Relaxed structures from a DFT study of interstitial Si at the Si core of the basal 90° Shockley partial in SiC (P63mc)

They can include metastable forms and reference structures, such as a clean host or a free molecule. Learned potentials proposed many of the starting structures, and made any amorphous part.

The defect in the dipole's cell (C448Si449), relaxed in r2SCAN:
897
Lattice="19.5527 -20.1928 -1.5565 17.7566 20.1928 1.5522 0 0 12.3107" pbc="T T T"
Si 8.977 -2.391 -0.185
C 8.892 -5.512 -0.063
C 17.603 -17.967 -0.002
Si 19.388 -17.341 -0.001
C 19.462 -15.449 -0.006
Si 15.939 -14.804 -0.006
Si 21.249 -14.822 -0.009
C 15.967 -12.915 -0.009
C 21.284 -12.92 -0.013
Si 14.2 -12.29 -0.01
Si 19.511 -12.291 -0.011
Si 24.854 -12.301 -0.022
C 14.199 -10.416 -0.013
C 19.516 -10.399 -0.012
C 24.865 -10.387 -0.018
Si 12.424 -9.804 -0.014
Si 17.736 -9.774 -0.012
Si 23.081 -9.752 -0.015
Si 28.435 -9.747 -0.02
C 12.407 -7.929 -0.02
C 17.711 -7.881 -0.012
C 23.069 -7.842 -0.015
C 28.45 -7.813 -0.016
Si 8.884 -7.361 -0.035
Si 14.164 -7.293 -0.013
Si 19.479 -7.245 -0.012
Si 24.851 -7.188 -0.016
Si 30.256 -7.21 -0.012
C 14.122 -5.416 -0.011
C 19.419 -5.355 -0.012
C 24.81 -5.28 -0.015
C 30.307 -5.308 -0.005
Si 10.644 -4.894 -0.02
Si 5.42 -4.816 -0.021
Si 15.863 -4.755 -0.009
Si 21.18 -4.706 -0.014
Si 32.145 -4.708 0.006
Si 26.593 -4.587 0.012
C 10.653 -3.062 -0.011
C 5.507 -2.93 -0.018
C 15.759 -2.863 -0.003
C 21.048 -2.81 -0.016
C 32.365 -2.819 0.048
Si 13.978 -2.259 0
Si 3.811 -2.239 0.013
Si 19.233 -2.198 -0.01
Si 24.517 -2.102 0.036
C 13.771 -0.37 0.024
C 19.018 -0.313 -0.006
C 36.051 -0.306 0.008
C 30.874 -0.229 0.027
Si 32.633 0.365 0.028
C 26.384 -2.669 0.113
Si 30.64 -2.155 0.063
C 4.072 -0.345 0.075
Si 5.944 0.244 0.124
Si 11.982 0.226 0.068
Si 27.159 0.492 0.324
Si 9.404 0.203 1.2
C 8.08 -3.033 1.363
Si 25.05 0.528 1.389
C 8.964 2.096 1.413
C 20.249 -17.98 1.541
C 22.126 -15.463 1.532
C 16.809 -15.439 1.532
Si 18.587 -14.812 1.531
Si 23.924 -14.846 1.522
C 13.321 -12.896 1.53
C 18.622 -12.916 1.528
C 23.955 -12.933 1.52
Si 16.853 -12.29 1.529
Si 22.178 -12.293 1.525
C 11.545 -10.425 1.526
C 16.855 -10.407 1.527
C 22.188 -10.392 1.525
C 27.54 -10.397 1.518
Si 9.77 -9.819 1.523
Si 15.078 -9.788 1.527
Si 20.404 -9.764 1.527
Si 25.76 -9.743 1.521
C 9.763 -7.954 1.511
C 15.055 -7.905 1.525
C 20.383 -7.865 1.527
C 25.762 -7.818 1.522
Si 11.526 -7.336 1.525
Si 16.815 -7.265 1.527
Si 22.158 -7.225 1.525
Si 27.551 -7.167 1.523
C 6.265 -5.461 1.516
C 11.506 -5.474 1.528
C 16.759 -5.379 1.529
C 22.1 -5.332 1.525
C 27.558 -5.239 1.526
Si 8.035 -4.882 1.457
Si 13.236 -4.795 1.527
Si 18.51 -4.731 1.528
Si 23.869 -4.67 1.526
Si 29.407 -4.656 1.526
C 2.917 -2.874 1.545
C 13.161 -2.904 1.538
C 18.388 -2.837 1.53
C 29.509 -2.764 1.518
Si 6.385 -2.36 1.526
Si 11.393 -2.316 1.524
Si 16.589 -2.221 1.538
Si 21.881 -2.173 1.539
Si 27.682 -2.059 1.538
C 21.635 -0.291 1.533
Si 19.849 0.33 1.54
Si 29.973 0.378 1.54
C 14.366 2.176 1.548
C 19.694 2.222 1.54
C 24.887 2.384 1.537
Si 5.19 2.8 1.546
Si 10.746 2.758 1.514
Si 16.135 2.821 1.543
Si 21.436 2.87 1.539
C 5.252 4.702 1.536
C 10.683 4.662 1.529
C 16.055 4.712 1.54
C 21.377 4.754 1.543
C 31.92 4.767 1.548
Si 7.058 5.314 1.508
Si 12.463 5.317 1.537
Si 17.825 5.355 1.54
Si 28.415 5.438 1.55
C 7.078 7.238 1.525
C 12.44 7.228 1.539
C 17.792 7.25 1.541
C 23.109 7.286 1.547
C 28.42 7.304 1.543
Si 10.652 7.859 1.536
Si 16.009 7.868 1.541
Si 21.334 7.888 1.543
Si 26.645 7.903 1.546
C 10.659 9.778 1.541
C 16.009 9.762 1.543
C 21.328 9.764 1.541
C 26.641 9.765 1.537
Si 14.233 10.399 1.544
Si 19.559 10.394 1.543
Si 24.867 10.376 1.539
C 24.868 12.243 1.535
C 14.264 12.304 1.549
C 19.579 12.284 1.545
Si 16.054 12.924 1.549
Si 21.354 12.895 1.542
C 21.402 14.777 1.544
C 23.698 -2.779 1.552
Si 33.233 -2.183 1.576
C 11.15 -0.425 1.589
C 1.372 -0.318 1.56
C 16.367 -0.335 1.555
C 33.459 -0.291 1.558
Si 3.173 0.303 1.573
Si 14.551 0.282 1.58
Si 35.226 0.333 1.556
C 3.365 2.196 1.555
C 30.087 2.275 1.563
Si 31.865 2.882 1.552
Si 26.645 2.969 1.594
C 26.653 4.829 1.569
Si 23.128 5.41 1.552
C 16.123 14.817 1.555
Si 17.918 15.446 1.554
C 18.05 17.341 1.562
Si 16.311 17.989 1.566
C 28.172 -0.222 1.73
C 6.755 -0.524 1.759
C 8.283 -0.53 2.473
Si 8.814 -2.362 2.906
Si 8.883 -7.348 3.045
C 8.881 -5.488 3.02
Si 10.618 -4.839 3.048
C 26.575 -2.674 3.041
Si 24.661 -2.113 3.028
C 30.846 -0.255 3.045
C 24.37 -0.235 2.986
Si 22.518 0.36 3.04
Si 7.943 2.722 2.972
C 7.954 4.646 3.026
C 17.586 -17.968 3.075
Si 19.378 -17.343 3.076
C 19.456 -15.45 3.071
Si 15.948 -14.792 3.072
Si 21.245 -14.822 3.068
C 15.973 -12.907 3.069
C 21.282 -12.92 3.065
Si 14.204 -12.29 3.07
Si 19.509 -12.291 3.067
Si 24.855 -12.304 3.056
C 14.201 -10.417 3.067
C 19.516 -10.4 3.066
C 24.866 -10.391 3.06
Si 12.427 -9.809 3.065
Si 17.736 -9.774 3.067
Si 23.082 -9.751 3.063
Si 28.433 -9.749 3.06
C 12.413 -7.939 3.059
C 17.711 -7.882 3.066
C 23.072 -7.84 3.063
C 28.445 -7.817 3.065
Si 14.166 -7.295 3.062
Si 19.479 -7.247 3.066
Si 24.856 -7.189 3.061
Si 30.244 -7.203 3.075
C 14.124 -5.417 3.062
C 19.418 -5.358 3.067
C 24.826 -5.277 3.058
C 30.278 -5.288 3.085
Si 5.422 -4.822 3.065
Si 15.862 -4.754 3.067
Si 21.179 -4.71 3.065
Si 32.112 -4.702 3.079
Si 26.623 -4.602 3.058
C 5.514 -2.944 3.074
C 10.577 -2.944 3.054
C 15.753 -2.86 3.073
C 21.038 -2.819 3.071
C 32.222 -2.806 3.088
Si 13.966 -2.253 3.082
Si 3.808 -2.249 3.084
Si 19.229 -2.202 3.072
Si 30.44 -2.116 3.083
C 13.682 -0.37 3.137
C 3.99 -0.35 3.114
C 19.009 -0.318 3.071
C 36.054 -0.306 3.102
Si 5.778 0.241 3.148
Si 0.541 0.32 3.109
Si 17.217 0.309 3.083
Si 32.596 0.352 3.074
C 6.075 2.134 3.068
C 11.652 2.119 3.084
C 17.048 2.203 3.079
C 22.33 2.248 3.074
C 32.719 2.247 3.087
C 27.52 2.37 3.144
Si 2.501 2.833 3.098
Si 13.44 2.782 3.087
Si 18.8 2.844 3.076
Si 24.05 2.927 3.09
Si 34.496 2.865 3.085
Si 29.273 2.984 3.097
C 13.368 4.681 3.078
C 18.725 4.731 3.078
C 24.015 4.798 3.095
C 29.295 4.837 3.085
Si 9.756 5.284 3.063
Si 15.147 5.335 3.079
Si 20.484 5.375 3.08
Si 25.771 5.435 3.102
Si 31.066 5.422 3.086
C 9.756 7.213 3.073
C 15.117 7.238 3.08
C 20.455 7.263 3.081
C 25.763 7.302 3.088
Si 7.978 7.872 3.067
Si 13.33 7.86 3.08
Si 18.677 7.877 3.08
Si 23.988 7.9 3.084
Si 29.305 7.904 3.083
C 13.335 9.765 3.083
C 18.673 9.763 3.081
C 23.983 9.766 3.079
Si 11.557 10.418 3.082
Si 16.901 10.396 3.083
Si 22.212 10.387 3.08
C 11.583 12.337 3.09
C 16.929 12.292 3.087
C 22.222 12.266 3.08
Si 13.384 12.94 3.092
Si 18.71 12.914 3.086
Si 23.995 12.863 3.073
C 13.45 14.834 3.103
C 18.773 14.803 3.091
Si 20.557 15.424 3.087
Si 15.262 15.458 3.1
C 15.419 17.352 3.12
Si 18.945 17.977 3.103
Si 11.81 0.217 3.185
Si 27.873 0.559 3.437
Si 8.344 0.213 4.293
C 8.067 -3.013 4.496
Si 29.974 0.526 4.492
C 8.795 2.083 4.503
C 20.243 -17.979 4.613
C 22.123 -15.462 4.606
C 16.805 -15.442 4.611
Si 18.585 -14.814 4.611
Si 23.922 -14.845 4.597
C 13.317 -12.905 4.61
C 18.621 -12.918 4.607
C 23.954 -12.933 4.596
Si 16.853 -12.291 4.609
Si 22.178 -12.293 4.602
C 11.545 -10.426 4.604
C 16.854 -10.407 4.607
C 22.189 -10.392 4.602
C 27.539 -10.4 4.596
Si 9.77 -9.82 4.598
Si 15.078 -9.787 4.606
Si 20.405 -9.763 4.604
Si 25.76 -9.744 4.599
C 9.764 -7.956 4.584
C 15.054 -7.903 4.604
C 20.386 -7.862 4.604
C 25.76 -7.82 4.602
Si 11.525 -7.334 4.589
Si 16.814 -7.265 4.605
Si 22.163 -7.221 4.602
Si 27.545 -7.168 4.606
C 6.266 -5.468 4.598
C 11.504 -5.468 4.581
C 16.757 -5.38 4.606
C 22.113 -5.323 4.601
C 27.535 -5.235 4.613
Si 8.027 -4.874 4.556
Si 13.242 -4.807 4.602
Si 18.507 -4.732 4.605
Si 23.893 -4.663 4.596
Si 29.348 -4.604 4.609
C 2.924 -2.869 4.625
C 13.175 -2.926 4.61
C 18.378 -2.84 4.605
C 23.789 -2.762 4.583
C 29.351 -2.631 4.612
Si 11.412 -2.369 4.624
Si 6.39 -2.301 4.61
Si 16.586 -2.222 4.612
Si 21.919 -2.172 4.591
Si 33.159 -2.181 4.621
Si 27.369 -2.06 4.649
C 16.377 -0.336 4.618
C 21.659 -0.293 4.57
C 33.39 -0.289 4.628
Si 14.575 0.284 4.637
Si 19.859 0.327 4.595
Si 35.189 0.332 4.631
Si 25.088 0.388 4.578
C 3.38 2.191 4.639
C 14.38 2.178 4.62
C 19.697 2.22 4.611
C 24.939 2.285 4.622
C 30.139 2.378 4.629
Si 10.677 2.686 4.597
Si 5.21 2.786 4.63
Si 16.141 2.824 4.617
Si 21.439 2.866 4.609
Si 31.892 2.924 4.626
C 10.65 4.622 4.608
C 5.259 4.692 4.616
C 16.059 4.713 4.616
C 21.377 4.751 4.616
C 26.651 4.826 4.646
C 31.938 4.796 4.624
Si 7.065 5.301 4.587
Si 12.445 5.297 4.614
Si 17.826 5.357 4.616
Si 23.127 5.415 4.621
Si 28.418 5.433 4.633
C 7.081 7.23 4.602
C 12.432 7.217 4.616
C 17.793 7.251 4.618
C 23.107 7.288 4.621
C 28.42 7.301 4.625
Si 10.65 7.859 4.613
Si 16.009 7.868 4.618
Si 21.333 7.889 4.619
Si 26.646 7.903 4.625
C 10.657 9.777 4.618
C 16.009 9.761 4.621
C 21.327 9.765 4.619
C 26.641 9.764 4.615
Si 14.234 10.4 4.622
Si 19.559 10.393 4.621
Si 24.868 10.379 4.616
C 24.869 12.248 4.611
C 14.265 12.303 4.629
C 19.579 12.282 4.623
Si 16.055 12.923 4.628
Si 21.354 12.894 4.621
C 16.124 14.815 4.636
C 21.403 14.774 4.623
Si 17.919 15.446 4.633
C 18.053 17.343 4.647
C 6.603 -0.403 4.689
C 1.393 -0.318 4.653
Si 3.204 0.299 4.674
Si 26.654 2.968 4.665
Si 16.312 17.99 4.652
C 11.018 -0.539 4.834
C 26.863 -0.232 4.772
C 9.481 -0.558 5.513
Si 8.977 -2.391 5.971
C 17.59 -17.969 6.15
C 19.458 -15.451 6.149
Si 15.935 -14.808 6.149
Si 21.246 -14.823 6.146
C 15.965 -12.918 6.147
C 21.283 -12.921 6.143
Si 14.199 -12.292 6.147
Si 19.51 -12.292 6.145
Si 24.853 -12.303 6.134
C 14.199 -10.417 6.145
C 19.516 -10.4 6.143
C 24.865 -10.391 6.139
Si 12.424 -9.805 6.142
Si 17.736 -9.774 6.145
Si 23.081 -9.752 6.141
Si 28.433 -9.752 6.137
C 12.406 -7.93 6.136
C 17.711 -7.882 6.143
C 23.071 -7.841 6.142
C 28.444 -7.82 6.143
Si 8.884 -7.362 6.12
Si 14.164 -7.294 6.143
Si 19.479 -7.246 6.143
Si 24.854 -7.191 6.142
Si 30.243 -7.203 6.138
C 8.892 -5.512 6.093
C 14.121 -5.416 6.145
C 19.419 -5.357 6.142
C 24.82 -5.278 6.144
C 30.272 -5.285 6.137
Si 10.644 -4.894 6.135
Si 5.421 -4.816 6.135
Si 15.862 -4.756 6.146
Si 21.18 -4.708 6.136
Si 32.102 -4.695 6.147
C 10.653 -3.062 6.145
C 5.51 -2.93 6.138
C 21.04 -2.815 6.121
C 32.193 -2.789 6.149
Si 19.229 -2.201 6.136
Si 24.613 -2.111 6.149
Si 30.393 -2.115 6.14
C 19.016 -0.315 6.14
C 24.202 -0.256 6.088
C 30.661 -0.227 6.104
Si 22.454 0.352 6.116
Si 32.517 0.361 6.141
C 11.678 2.12 6.14
C 22.321 2.248 6.144
Si 7.954 2.726 6.09
Si 24.043 2.934 6.144
C 7.958 4.65 6.125
Si 9.757 5.287 6.143
Si 7.978 7.871 6.145
Si 19.381 -17.344 6.152
Si 26.615 -4.611 6.173
C 15.756 -2.864 6.152
C 26.558 -2.684 6.225
Si 13.976 -2.259 6.156
Si 3.814 -2.24 6.169
C 13.769 -0.371 6.179
C 4.077 -0.346 6.232
C 36.043 -0.307 6.16
Si 11.981 0.226 6.224
Si 0.526 0.322 6.174
Si 17.21 0.309 6.158
C 6.106 2.143 6.185
C 17.045 2.202 6.157
C 32.703 2.247 6.165
C 27.496 2.346 6.219
Si 2.495 2.835 6.171
Si 13.452 2.794 6.15
Si 18.799 2.842 6.151
Si 29.258 2.929 6.179
Si 34.488 2.86 6.166
C 13.373 4.688 6.153
C 18.724 4.729 6.154
C 24.012 4.802 6.152
C 29.285 4.802 6.173
Si 15.15 5.338 6.154
Si 20.484 5.374 6.153
Si 25.77 5.434 6.177
Si 31.057 5.409 6.164
C 9.757 7.215 6.151
C 15.118 7.239 6.156
C 20.455 7.262 6.157
C 25.763 7.301 6.167
Si 13.33 7.859 6.155
Si 18.677 7.877 6.157
Si 23.988 7.9 6.159
Si 29.305 7.904 6.162
C 13.334 9.763 6.158
C 18.673 9.762 6.159
C 23.983 9.766 6.155
Si 11.557 10.416 6.158
Si 16.902 10.394 6.16
Si 22.212 10.387 6.157
C 11.582 12.333 6.163
C 16.931 12.29 6.164
C 22.222 12.265 6.158
Si 13.381 12.944 6.166
Si 18.712 12.913 6.163
Si 23.996 12.86 6.153
C 13.439 14.843 6.172
C 18.777 14.802 6.168
Si 20.56 15.426 6.166
Si 15.25 15.461 6.171
C 15.37 17.36 6.178
Si 18.954 17.977 6.182
Si 5.946 0.244 6.28
Si 27.135 0.532 6.487
Si 9.404 0.203 7.356
C 8.081 -3.033 7.52
Si 8.036 -4.883 7.613
C 23.688 -2.782 7.638
Si 25.029 0.54 7.556
C 8.964 2.096 7.568
C 20.247 -17.98 7.693
C 22.125 -15.464 7.686
C 16.805 -15.443 7.688
Si 18.585 -14.813 7.687
Si 23.924 -14.846 7.677
C 13.318 -12.907 7.687
C 18.62 -12.918 7.684
C 23.955 -12.933 7.676
Si 16.851 -12.294 7.685
Si 22.178 -12.293 7.68
C 11.545 -10.428 7.682
C 16.854 -10.41 7.683
C 22.188 -10.393 7.68
C 27.54 -10.398 7.676
Si 9.77 -9.82 7.679
Si 15.078 -9.79 7.683
Si 20.403 -9.765 7.682
Si 25.76 -9.745 7.677
C 9.763 -7.954 7.666
C 15.055 -7.906 7.68
C 20.382 -7.866 7.682
C 25.76 -7.821 7.681
Si 11.526 -7.336 7.68
Si 16.815 -7.265 7.682
Si 22.156 -7.227 7.68
Si 27.549 -7.174 7.687
C 6.265 -5.462 7.672
C 11.506 -5.474 7.683
C 16.759 -5.38 7.683
C 22.097 -5.333 7.678
C 27.553 -5.249 7.699
Si 13.236 -4.795 7.683
Si 18.51 -4.731 7.681
Si 23.865 -4.674 7.674
Si 29.399 -4.661 7.699
C 2.916 -2.874 7.698
C 13.161 -2.904 7.694
C 18.387 -2.837 7.681
C 29.476 -2.763 7.729
Si 6.385 -2.36 7.683
Si 11.393 -2.316 7.68
Si 16.589 -2.221 7.691
Si 21.874 -2.174 7.658
Si 33.203 -2.182 7.665
C 11.15 -0.425 7.745
C 1.371 -0.318 7.711
C 16.367 -0.334 7.708
C 21.629 -0.292 7.658
C 33.395 -0.287 7.667
Si 3.172 0.303 7.726
Si 14.551 0.282 7.735
Si 19.846 0.33 7.679
Si 35.192 0.333 7.688
Si 29.929 0.377 7.702
C 3.365 2.196 7.709
C 14.366 2.176 7.702
C 19.693 2.222 7.687
C 30.077 2.267 7.72
C 24.882 2.393 7.702
Si 5.189 2.8 7.7
Si 10.746 2.758 7.669
Si 16.135 2.821 7.696
Si 21.434 2.871 7.681
Si 31.856 2.877 7.707
Si 26.64 2.98 7.747
C 5.252 4.702 7.691
C 10.683 4.662 7.685
C 16.055 4.712 7.694
C 21.376 4.754 7.691
C 26.652 4.834 7.729
C 31.916 4.762 7.705
Si 7.058 5.314 7.663
Si 12.463 5.317 7.693
Si 17.825 5.355 7.693
Si 23.126 5.413 7.694
Si 28.418 5.434 7.71
C 7.078 7.237 7.681
C 12.44 7.227 7.695
C 17.792 7.25 7.695
C 23.108 7.287 7.696
C 28.421 7.301 7.702
Si 10.652 7.858 7.691
Si 16.009 7.868 7.696
Si 21.333 7.888 7.695
Si 26.646 7.903 7.703
C 10.657 9.776 7.695
C 16.009 9.761 7.698
C 21.328 9.764 7.696
C 26.642 9.764 7.693
Si 14.233 10.398 7.698
Si 19.559 10.393 7.698
Si 24.867 10.376 7.694
C 24.868 12.243 7.69
C 14.264 12.302 7.7
C 19.58 12.283 7.701
Si 16.054 12.923 7.701
Si 21.355 12.895 7.698
C 16.122 14.816 7.704
C 21.404 14.776 7.7
Si 17.917 15.445 7.705
C 18.046 17.342 7.71
Si 16.305 17.99 7.706
Si 27.645 -2.101 7.759
C 28.136 -0.254 7.825
C 6.756 -0.524 7.915
C 8.283 -0.53 8.629
C 26.377 -2.688 9.119
Si 8.814 -2.362 9.062
Si 24.536 -2.107 9.134
C 24.28 -0.22 9.129
Si 7.942 2.722 9.127
C 17.594 -17.968 9.229
Si 19.382 -17.342 9.23
C 19.458 -15.45 9.226
Si 15.941 -14.804 9.228
Si 21.246 -14.821 9.223
C 15.968 -12.917 9.225
C 21.282 -12.92 9.22
Si 14.2 -12.295 9.226
Si 19.509 -12.291 9.222
Si 24.856 -12.304 9.213
C 14.201 -10.421 9.222
C 19.516 -10.4 9.221
C 24.867 -10.389 9.218
Si 12.427 -9.809 9.22
Si 17.736 -9.775 9.222
Si 23.081 -9.753 9.219
Si 28.434 -9.748 9.218
C 12.413 -7.94 9.214
C 17.71 -7.882 9.221
C 23.068 -7.844 9.22
C 28.45 -7.815 9.225
Si 8.883 -7.349 9.201
Si 14.167 -7.295 9.217
Si 19.478 -7.246 9.221
Si 24.849 -7.193 9.219
Si 30.254 -7.212 9.224
C 8.881 -5.488 9.176
C 14.125 -5.417 9.218
C 19.417 -5.357 9.221
C 24.807 -5.287 9.217
C 30.303 -5.309 9.227
Si 5.421 -4.822 9.221
Si 10.618 -4.839 9.204
Si 15.863 -4.753 9.223
Si 21.177 -4.708 9.217
Si 32.138 -4.708 9.223
Si 26.589 -4.604 9.217
C 5.512 -2.944 9.229
C 10.577 -2.944 9.21
C 15.756 -2.859 9.229
C 21.042 -2.814 9.212
C 32.336 -2.817 9.199
Si 13.968 -2.253 9.238
Si 3.805 -2.249 9.238
Si 19.23 -2.2 9.22
Si 30.599 -2.16 9.192
C 19.01 -0.315 9.218
C 30.843 -0.257 9.2
C 36.04 -0.305 9.234
Si 17.218 0.31 9.235
Si 22.466 0.368 9.177
Si 32.601 0.351 9.222
C 6.074 2.133 9.223
C 11.653 2.119 9.24
C 17.047 2.203 9.232
C 32.715 2.241 9.243
C 22.307 2.257 9.222
Si 13.441 2.782 9.242
Si 18.799 2.845 9.227
Si 34.494 2.862 9.242
Si 24.016 2.961 9.234
C 7.954 4.646 9.181
C 13.368 4.681 9.233
C 18.725 4.731 9.231
C 24.003 4.821 9.241
C 29.289 4.808 9.248
Si 9.756 5.283 9.219
Si 15.148 5.335 9.235
Si 20.484 5.376 9.231
Si 31.059 5.408 9.244
C 9.756 7.213 9.229
C 15.118 7.237 9.235
C 20.455 7.263 9.234
C 25.761 7.302 9.245
Si 7.978 7.872 9.223
Si 13.331 7.86 9.235
Si 18.677 7.877 9.234
Si 23.986 7.9 9.238
Si 29.304 7.9 9.241
C 13.334 9.765 9.237
C 18.673 9.763 9.236
C 23.982 9.765 9.233
Si 11.557 10.418 9.233
Si 16.901 10.396 9.237
Si 22.211 10.387 9.235
C 11.581 12.337 9.234
C 16.929 12.293 9.24
C 22.222 12.266 9.236
Si 13.382 12.943 9.236
Si 18.71 12.914 9.24
Si 23.995 12.862 9.229
C 13.444 14.84 9.234
C 18.773 14.803 9.243
Si 20.557 15.424 9.241
Si 15.256 15.461 9.239
C 15.398 17.358 9.233
C 3.989 -0.35 9.269
C 13.684 -0.37 9.293
Si 5.777 0.241 9.303
Si 11.811 0.217 9.341
Si 0.534 0.32 9.252
C 27.509 2.338 9.296
Si 2.499 2.832 9.251
Si 29.259 2.947 9.253
Si 25.765 5.437 9.259
Si 18.944 17.977 9.251
Si 27.679 0.485 9.482
Si 8.344 0.213 10.449
C 9.764 -7.956 10.739
Si 11.525 -7.333 10.744
C 11.505 -5.468 10.736
Si 8.026 -4.874 10.711
C 8.065 -3.012 10.651
C 23.746 -2.758 10.739
Si 21.893 -2.164 10.748
C 21.635 -0.284 10.728
Si 24.908 0.496 10.731
C 8.795 2.083 10.658
Si 7.065 5.301 10.743
C 20.247 -17.978 10.768
C 22.125 -15.462 10.761
C 16.811 -15.439 10.767
Si 18.589 -14.811 10.766
Si 23.923 -14.844 10.753
C 13.315 -12.911 10.764
C 18.622 -12.917 10.762
C 23.954 -12.932 10.751
Si 16.852 -12.293 10.763
Si 22.178 -12.293 10.757
C 11.545 -10.427 10.758
C 16.854 -10.409 10.761
C 22.188 -10.393 10.758
C 27.54 -10.399 10.752
Si 9.771 -9.82 10.753
Si 15.078 -9.787 10.76
Si 20.404 -9.763 10.759
Si 25.763 -9.739 10.755
C 15.055 -7.903 10.758
C 20.383 -7.863 10.759
C 25.767 -7.808 10.757
Si 16.814 -7.264 10.76
Si 22.158 -7.223 10.758
Si 27.556 -7.143 10.761
C 6.265 -5.468 10.753
C 16.759 -5.379 10.761
C 22.102 -5.325 10.757
C 27.56 -5.172 10.768
Si 13.243 -4.806 10.757
Si 18.51 -4.73 10.76
Si 23.875 -4.666 10.753
Si 29.439 -4.609 10.767
C 2.918 -2.868 10.779
C 13.176 -2.925 10.766
C 18.387 -2.837 10.762
C 29.887 -2.776 10.782
Si 11.412 -2.369 10.78
Si 6.388 -2.301 10.765
Si 16.591 -2.221 10.768
Si 33.222 -2.184 10.775
Si 26.746 -1.933 10.751
C 6.602 -0.403 10.844
C 1.386 -0.318 10.802
C 16.382 -0.334 10.774
C 33.422 -0.288 10.774
Si 3.199 0.298 10.826
Si 14.577 0.284 10.792
Si 19.845 0.331 10.752
Si 35.206 0.332 10.779
Si 30.082 0.444 10.762
C 3.379 2.19 10.793
C 14.382 2.178 10.776
C 19.687 2.223 10.767
C 30.099 2.304 10.795
C 24.869 2.357 10.772
Si 10.677 2.686 10.753
Si 5.209 2.786 10.784
Si 16.143 2.824 10.772
Si 21.427 2.872 10.766
Si 26.629 2.946 10.824
Si 31.884 2.89 10.789
C 10.65 4.622 10.764
C 5.259 4.692 10.771
C 16.06 4.713 10.772
C 21.373 4.756 10.771
C 26.644 4.812 10.798
C 31.924 4.769 10.783
Si 12.446 5.297 10.77
Si 17.828 5.357 10.772
Si 23.121 5.423 10.778
Si 28.411 5.421 10.789
C 7.08 7.23 10.758
C 12.432 7.217 10.772
C 17.794 7.251 10.773
C 23.105 7.293 10.777
C 28.418 7.293 10.78
Si 10.651 7.859 10.768
Si 16.01 7.869 10.773
Si 21.331 7.891 10.775
Si 26.645 7.901 10.781
C 10.658 9.778 10.772
C 16.009 9.762 10.775
C 21.326 9.766 10.774
C 26.641 9.762 10.771
Si 14.234 10.401 10.775
Si 19.557 10.394 10.776
Si 24.868 10.377 10.772
C 24.869 12.247 10.767
C 14.263 12.306 10.777
C 19.578 12.283 10.778
Si 16.053 12.926 10.779
Si 21.353 12.894 10.776
C 16.121 14.819 10.781
C 21.402 14.775 10.778
Si 17.917 15.447 10.783
C 18.046 17.345 10.789
Si 16.304 17.99 10.785
C 26.596 -0.073 10.86
Si 28.735 -1.366 11.044
C 11.019 -0.539 10.989
C 9.481 -0.558 11.668
Si 7.954 2.726 12.246
C 24.145 -0.239 12.263
Si 0.53 0.322 12.33
Si 17.212 0.309 12.318
Si 22.415 0.364 12.292
C 6.105 2.143 12.34
C 11.679 2.12 12.295
C 17.045 2.203 12.315
C 22.302 2.257 12.306
C 32.729 2.251 12.326
Si 2.497 2.836 12.326
Si 13.453 2.794 12.306
Si 18.799 2.842 12.311
Si 29.24 2.915 12.345
Si 34.504 2.868 12.323
Si 24.017 2.959 12.313
C 7.958 4.65 12.28
C 13.373 4.688 12.309
C 18.725 4.73 12.312
C 24.003 4.818 12.317
C 29.282 4.79 12.325
Si 9.757 5.287 12.298
Si 15.151 5.338 12.309
Si 20.484 5.375 12.313
Si 25.768 5.431 12.333
Si 31.053 5.401 12.322
C 9.757 7.216 12.306
C 15.12 7.239 12.312
C 20.455 7.263 12.314
C 25.762 7.299 12.32
Si 7.978 7.872 12.3
Si 13.332 7.859 12.31
Si 18.677 7.877 12.313
Si 23.987 7.898 12.317
Si 29.304 7.902 12.315
C 13.337 9.763 12.313
C 18.672 9.763 12.315
C 23.982 9.764 12.312
Si 11.56 10.415 12.313
Si 16.9 10.396 12.315
Si 22.211 10.386 12.313
C 11.588 12.329 12.317
C 16.928 12.294 12.318
C 22.221 12.265 12.313
Si 13.385 12.941 12.319
Si 18.709 12.915 12.318
Si 23.995 12.86 12.308
C 13.453 14.84 12.324
C 18.772 14.805 12.321
Si 20.557 15.427 12.32
Si 15.263 15.46 12.325
C 15.411 17.355 12.33
Si 18.945 17.978 12.334
C 27.485 2.326 12.37
